Relaxed point defects in GeCd14Te16 (P-42m)

Each is one defect in a periodic cell, named by the atoms that it adds and removes. Nearby atoms may have rearranged, and its site needn't be the most stable one. Unless it was free, the lattice is the bulk crystal's, which may come from another functional.

One interstitial Ag atom (AgCd28Ge2Te32), relaxed in r2SCAN+rVV10 with the lattice free:
63
Lattice="-6.5029 -6.5029 0 -6.4766 6.4765 0 -19.4693 -0.0397 -25.6132" pbc="T T T"
Ge -25.944 6.387 -25.575
Te -24.329 -4.951 -24.36
Te -21.109 -1.731 -24.36
Te -27.508 -1.653 -24.227
Te -24.409 1.446 -24.226
Cd -25.93 -3.389 -22.639
Cd -29.243 -0.076 -22.639
Cd -22.671 -0.13 -22.638
Cd -25.984 3.184 -22.638
Te -21.141 -4.919 -21.005
Te -24.299 -1.762 -21.004
Te -17.832 -1.725 -21.007
Te -21.104 1.547 -21.008
Cd -25.958 -0.102 -19.437
Cd -19.468 -0.089 -19.39
Cd -22.72 -3.341 -19.286
Cd -22.706 3.149 -19.326
Te -21.076 -1.696 -17.709
Te -24.35 1.506 -17.747
Te -17.861 1.518 -17.709
Te -21.063 4.793 -17.747
Cd -19.463 -3.341 -16.082
Cd -22.72 -0.083 -16.082
Cd -16.216 -0.094 -16.082
Cd -19.474 3.164 -16.082
Te -14.589 1.535 -14.454
Te -17.844 4.79 -14.454
Te -17.835 -1.722 -14.445
Te -21.102 1.544 -14.444
Cd -16.23 -3.327 -12.768
Cd -19.468 -0.089 -12.828
Cd -12.978 -0.076 -12.788
Cd -16.217 3.163 -12.832
Te -17.84 1.539 -11.2
Te -14.594 4.786 -11.2
Te -14.6 -1.697 -11.142
Te -11.357 1.546 -11.142
Cd -12.961 -3.332 -9.527
Cd -16.234 -0.059 -9.527
Cd -9.722 -0.093 -9.527
Cd -12.996 3.18 -9.527
Te -11.336 -1.718 -7.878
Te -8.069 1.518 -7.908
Te -14.62 1.566 -7.878
Te -11.384 4.833 -7.908
Cd -9.727 3.175 -6.367
Cd -12.978 -0.076 -6.283
Cd -9.74 -3.314 -6.179
Cd -6.488 -0.063 -6.173
Te -14.626 -1.725 -4.707
Te -11.33 1.571 -4.707
Te -11.363 -4.938 -4.522
Te -8.116 -1.691 -4.522
Cd -6.344 -3.262 -2.977
Cd -3.289 -0.208 -2.976
Cd -9.687 0.081 -2.977
Cd -6.633 3.135 -2.977
Te -8.045 -5.01 -1.469
Te -11.434 -1.62 -1.469
Te -4.67 -1.881 -1.209
Te -8.307 1.756 -1.209
Ge -6.489 -0.063 -0.209
Ag -3.238 3.187 -0.016
